Relaxed structures: KBaTa2O6

In KBaTa2O6, every Ba atom was replaced by Ca, Fe, Sn or Pb. Each began in the structure of KBaTa2O6, and the atoms and the lattice relaxed within its symmetry.

KBaTa2O6 (Fm-3m), relaxed in PBEsol (VASP):
{"group": "Fm-3m", "cell": {"a": 8.064}, "sites": [["Ba", "4b", 0, 0, 0.5], ["K", "4a", 0, 0, 0], ["O", "24d", 0, 0.25, 0.25], ["Ta", "8c", 0.25, 0.25, 0.25]]}

KBaTa2O6 (Fm-3m), relaxed in LDA (Quantum ESPRESSO):
{"group": "Fm-3m", "cell": {"a": 8.005}, "sites": [["Ba", "4b", 0, 0, 0.5], ["K", "4a", 0, 0, 0], ["O", "24d", 0, 0.25, 0.25], ["Ta", "8c", 0.25, 0.25, 0.25]]}

KBaTa2O6 (Fm-3m), relaxed in vdW-DF3-opt1 (Quantum ESPRESSO):
{"group": "Fm-3m", "cell": {"a": 8.064}, "sites": [["Ba", "4b", 0, 0, 0.5], ["K", "4a", 0, 0, 0], ["O", "24d", 0, 0.25, 0.25], ["Ta", "8c", 0.25, 0.25, 0.25]]}

KBaTa2O6 (Fm-3m), relaxed in MS2 (VASP):
{"group": "Fm-3m", "cell": {"a": 8.08}, "sites": [["Ba", "4b", 0, 0, 0.5], ["K", "4a", 0, 0, 0], ["O", "24d", 0, 0.25, 0.25], ["Ta", "8c", 0.25, 0.25, 0.25]]}

KCaTa2O6 (Fm-3m), unstable to distortion according to a learned potential, relaxed in PBEsol (VASP):
{"group": "Fm-3m", "cell": {"a": 7.974}, "sites": [["Ca", "4b", 0, 0, 0.5], ["K", "4a", 0, 0, 0], ["O", "24d", 0, 0.25, 0.25], ["Ta", "8c", 0.25, 0.25, 0.25]]}

KCaTa2O6 (Fm-3m), unstable to distortion according to a learned potential, relaxed in MS2 (VASP):
{"group": "Fm-3m", "cell": {"a": 7.987}, "sites": [["Ca", "4b", 0, 0, 0.5], ["K", "4a", 0, 0, 0], ["O", "24d", 0, 0.25, 0.25], ["Ta", "8c", 0.25, 0.25, 0.25]]}

KFeTa2O6 (Fm-3m), spin-polarized, not the ground state, unstable to distortion according to a learned potential, relaxed in PBEsol (VASP):
{"group": "Fm-3m", "cell": {"a": 7.923}, "sites": [["Fe", "4b", 0, 0, 0.5], ["K", "4a", 0, 0, 0], ["O", "24d", 0, 0.25, 0.25], ["Ta", "8c", 0.25, 0.25, 0.25]]}

KFeTa2O6 (Fm-3m), spin-polarized, not the ground state, unstable to distortion according to a learned potential, relaxed in MS2 (VASP):
{"group": "Fm-3m", "cell": {"a": 7.933}, "sites": [["Fe", "4b", 0, 0, 0.5], ["K", "4a", 0, 0, 0], ["O", "24d", 0, 0.25, 0.25], ["Ta", "8c", 0.25, 0.25, 0.25]]}

KSnTa2O6 (Fm-3m), unstable to distortion according to a learned potential, relaxed in PBEsol (VASP):
{"group": "Fm-3m", "cell": {"a": 8.014}, "sites": [["K", "4a", 0, 0, 0], ["O", "24d", 0, 0.25, 0.25], ["Sn", "4b", 0, 0, 0.5], ["Ta", "8c", 0.25, 0.25, 0.25]]}

KSnTa2O6 (Fm-3m), unstable to distortion according to a learned potential, relaxed in MS2 (VASP):
{"group": "Fm-3m", "cell": {"a": 8.019}, "sites": [["K", "4a", 0, 0, 0], ["O", "24d", 0, 0.25, 0.25], ["Sn", "4b", 0, 0, 0.5], ["Ta", "8c", 0.25, 0.25, 0.25]]}

KPbTa2O6 (Fm-3m), relaxed in PBEsol (VASP):
{"group": "Fm-3m", "cell": {"a": 8.028}, "sites": [["K", "4a", 0, 0, 0], ["O", "24d", 0, 0.25, 0.25], ["Pb", "4b", 0, 0, 0.5], ["Ta", "8c", 0.25, 0.25, 0.25]]}

KPbTa2O6 (Fm-3m), relaxed in LDA (Quantum ESPRESSO):
{"group": "Fm-3m", "cell": {"a": 7.962}, "sites": [["K", "4a", 0, 0, 0], ["O", "24d", 0, 0.25, 0.25], ["Pb", "4b", 0, 0, 0.5], ["Ta", "8c", 0.25, 0.25, 0.25]]}

KPbTa2O6 (Fm-3m), relaxed in vdW-DF3-opt1 (Quantum ESPRESSO):
{"group": "Fm-3m", "cell": {"a": 8.023}, "sites": [["K", "4a", 0, 0, 0], ["O", "24d", 0, 0.25, 0.25], ["Pb", "4b", 0, 0, 0.5], ["Ta", "8c", 0.25, 0.25, 0.25]]}

KPbTa2O6 (Fm-3m), relaxed in MS2 (VASP):
{"group": "Fm-3m", "cell": {"a": 8.028}, "sites": [["K", "4a", 0, 0, 0], ["O", "24d", 0, 0.25, 0.25], ["Pb", "4b", 0, 0, 0.5], ["Ta", "8c", 0.25, 0.25, 0.25]]}

KCaTa2O6 (Fm-3m), held on the lattice of KBaTa2O6, relaxed in r2SCAN (VASP):
{"group": "Fm-3m", "cell": {"a": 8.094}, "sites": [["Ca", "4b", 0, 0, 0.5], ["K", "4a", 0, 0, 0], ["O", "24d", 0, 0.25, 0.25], ["Ta", "8c", 0.25, 0.25, 0.25]]}

KCaTa2O6 (Fm-3m), held on the lattice of KBaTa2O6, relaxed in PBEsol (VASP):
{"group": "Fm-3m", "cell": {"a": 8.064}, "sites": [["Ca", "4b", 0, 0, 0.5], ["K", "4a", 0, 0, 0], ["O", "24d", 0, 0.25, 0.25], ["Ta", "8c", 0.25, 0.25, 0.25]]}

KCaTa2O6 (Fm-3m), held on the lattice of KBaTa2O6, relaxed in MS2 (VASP):
{"group": "Fm-3m", "cell": {"a": 8.08}, "sites": [["Ca", "4b", 0, 0, 0.5], ["K", "4a", 0, 0, 0], ["O", "24d", 0, 0.25, 0.25], ["Ta", "8c", 0.25, 0.25, 0.25]]}
